Relaxed structures: Sn2Sb2STe4

In Sn2Sb2STe4, one Sb atom in 8 was replaced by Ge, Hg or Pb. All runs used one cell of 36 atoms, in which the atoms and the lattice relaxed.

Sn2Sb2STe4 (P-3m1), relaxed in rVV10:
{"group": "P-3m1", "cell": {"a": 4.382, "c": 17.378}, "sites": [["S", "1a", 0, 0, 0], ["Sb", "2c", 0, 0, 0.3212], ["Sn", "2d", "1/3", "2/3", 0.9079], ["Te", "2d", "1/3", "2/3", 0.2034], ["Te", "2d", "1/3", "2/3", 0.5807]]}

Ge substituting for Sb in Sn2Sb2STe4 (P-3m1), 1 in 8, relaxed in r2SCAN+rVV10:
{"group": "P3m1", "cell": {"a": 8.505, "c": 17.281}, "sites": [["Ge", "1a", 0, 0, 0.3238], ["S", "1a", 0, 0, 0.9983], ["S", "3d", 0.0147, 0.5074, 0.9982], ["Sb", "1a", 0, 0, 0.6881], ["Sb", "3d", 0.0002, 0.5001, 0.3191], ["Sb", "3d", 0.5006, 0.0012, 0.6791], ["Sn", "1b", "1/3", "2/3", 0.914], ["Sn", "1c", "2/3", "1/3", 0.1022], ["Sn", "3d", 0.1667, 0.3335, 0.0924], ["Sn", "3d", 0.3327, 0.1664, 0.9079], ["Te", "1b", "1/3", "2/3", 0.2013], ["Te", "1b", "1/3", "2/3", 0.5814], ["Te", "1c", "2/3", "1/3", 0.4172], ["Te", "1c", "2/3", "1/3", 0.7977], ["Te", "3d", 0.1621, 0.3243, 0.4137], ["Te", "3d", 0.1661, 0.3322, 0.7977], ["Te", "3d", 0.3298, 0.1649, 0.2013], ["Te", "3d", 0.3313, 0.1657, 0.5826]]}

Ge substituting for Sb in Sn2Sb2STe4 (P-3m1), 1 in 8, relaxed in rVV10:
{"group": "P3m1", "cell": {"a": 8.695, "c": 17.42}, "sites": [["Ge", "1a", 0, 0, 0.3266], ["S", "1a", 0, 0, 0.9989], ["S", "3d", 0.008, 0.504, 0.9978], ["Sb", "1a", 0, 0, 0.6826], ["Sb", "3d", 0.0003, 0.5001, 0.6757], ["Sb", "3d", 0.0011, 0.5006, 0.3237], ["Sn", "1b", "1/3", "2/3", 0.9125], ["Sn", "1c", "2/3", "1/3", 0.1017], ["Sn", "3d", 0.1659, 0.3318, 0.094], ["Sn", "3d", 0.3346, 0.1673, 0.9076], ["Te", "1b", "1/3", "2/3", 0.2042], ["Te", "1b", "1/3", "2/3", 0.5767], ["Te", "1c", "2/3", "1/3", 0.4218], ["Te", "1c", "2/3", "1/3", 0.7948], ["Te", "3d", 0.1625, 0.325, 0.4186], ["Te", "3d", 0.1663, 0.3325, 0.7944], ["Te", "3d", 0.33, 0.165, 0.2038], ["Te", "3d", 0.3317, 0.1659, 0.578]]}

Hg substituting for Sb in Sn2Sb2STe4 (P-3m1), 1 in 8, relaxed in r2SCAN+rVV10 (doubtful):
{"group": "P3m1", "cell": {"a": 8.551, "c": 17.268}, "sites": [["Hg", "1a", 0, 0, 0.3607], ["S", "1a", 0, 0, 0.9969], ["S", "3d", 0.019, 0.5095, 0.9969], ["Sb", "1a", 0, 0, 0.686], ["Sb", "3d", 0.5006, 0.0013, 0.3142], ["Sb", "3d", 0.5013, 0.0026, 0.6802], ["Sn", "1b", "1/3", "2/3", 0.9121], ["Sn", "1c", "2/3", "1/3", 0.1028], ["Sn", "3d", 0.1672, 0.3344, 0.0901], ["Sn", "3d", 0.332, 0.166, 0.9076], ["Te", "1b", "1/3", "2/3", 0.1985], ["Te", "1b", "1/3", "2/3", 0.5857], ["Te", "1c", "2/3", "1/3", 0.4146], ["Te", "1c", "2/3", "1/3", 0.7987], ["Te", "3d", 0.1653, 0.3306, 0.7972], ["Te", "3d", 0.1776, 0.3552, 0.4136], ["Te", "3d", 0.3271, 0.1636, 0.1992], ["Te", "3d", 0.3319, 0.166, 0.5823]]}

Hg substituting for Sb in Sn2Sb2STe4 (P-3m1), 1 in 8, relaxed in rVV10:
{"group": "P3m1", "cell": {"a": 8.733, "c": 17.344}, "sites": [["Hg", "1a", 0, 0, 0.338], ["S", "1a", 0, 0, 0.9981], ["S", "3d", 0.0131, 0.5065, 0.9972], ["Sb", "1a", 0, 0, 0.6838], ["Sb", "3d", 0.0019, 0.501, 0.3228], ["Sb", "3d", 0.5006, 0.0013, 0.6748], ["Sn", "1b", "1/3", "2/3", 0.9133], ["Sn", "1c", "2/3", "1/3", 0.1036], ["Sn", "3d", 0.1661, 0.3321, 0.0929], ["Sn", "3d", 0.3338, 0.1669, 0.9068], ["Te", "1b", "1/3", "2/3", 0.2034], ["Te", "1b", "1/3", "2/3", 0.5774], ["Te", "1c", "2/3", "1/3", 0.4225], ["Te", "1c", "2/3", "1/3", 0.7948], ["Te", "3d", 0.166, 0.332, 0.7943], ["Te", "3d", 0.1716, 0.3432, 0.4194], ["Te", "3d", 0.329, 0.1645, 0.2028], ["Te", "3d", 0.3309, 0.1655, 0.5772]]}

Pb substituting for Sb in Sn2Sb2STe4 (P-3m1), 1 in 8, relaxed in r2SCAN+rVV10:
{"group": "P3m1", "cell": {"a": 8.557, "c": 17.304}, "sites": [["Pb", "1a", 0, 0, 0.3162], ["S", "1a", 0, 0, 0.9982], ["S", "3d", 0.0158, 0.5079, 0.9968], ["Sb", "1a", 0, 0, 0.6886], ["Sb", "3d", 0.0039, 0.502, 0.3216], ["Sb", "3d", 0.5009, 0.0018, 0.6808], ["Sn", "1b", "1/3", "2/3", 0.9135], ["Sn", "1c", "2/3", "1/3", 0.0925], ["Sn", "3d", 0.167, 0.334, 0.092], ["Sn", "3d", 0.3313, 0.1657, 0.9079], ["Te", "1b", "1/3", "2/3", 0.2015], ["Te", "1b", "1/3", "2/3", 0.5853], ["Te", "1c", "2/3", "1/3", 0.4177], ["Te", "1c", "2/3", "1/3", 0.799], ["Te", "3d", 0.1657, 0.3314, 0.7979], ["Te", "3d", 0.1715, 0.3431, 0.4184], ["Te", "3d", 0.3316, 0.1658, 0.5841], ["Te", "3d", 0.3404, 0.1702, 0.1963]]}

Pb substituting for Sb in Sn2Sb2STe4 (P-3m1), 1 in 8, relaxed in rVV10:
{"group": "P3m1", "cell": {"a": 8.743, "c": 17.447}, "sites": [["Pb", "1a", 0, 0, 0.3189], ["S", "1a", 0, 0, 0.9989], ["S", "3d", 0.0087, 0.5043, 0.9962], ["Sb", "1a", 0, 0, 0.6827], ["Sb", "3d", 0.0044, 0.5022, 0.3261], ["Sb", "3d", 0.5002, 0.0005, 0.6774], ["Sn", "1b", "1/3", "2/3", 0.9117], ["Sn", "1c", "2/3", "1/3", 0.0927], ["Sn", "3d", 0.166, 0.3321, 0.0938], ["Sn", "3d", 0.3332, 0.1666, 0.9075], ["Te", "1b", "1/3", "2/3", 0.2045], ["Te", "1b", "1/3", "2/3", 0.5807], ["Te", "1c", "2/3", "1/3", 0.4223], ["Te", "1c", "2/3", "1/3", 0.7959], ["Te", "3d", 0.1659, 0.3318, 0.7945], ["Te", "3d", 0.1706, 0.3412, 0.4232], ["Te", "3d", 0.3322, 0.1661, 0.5794], ["Te", "3d", 0.3402, 0.1701, 0.1992]]}
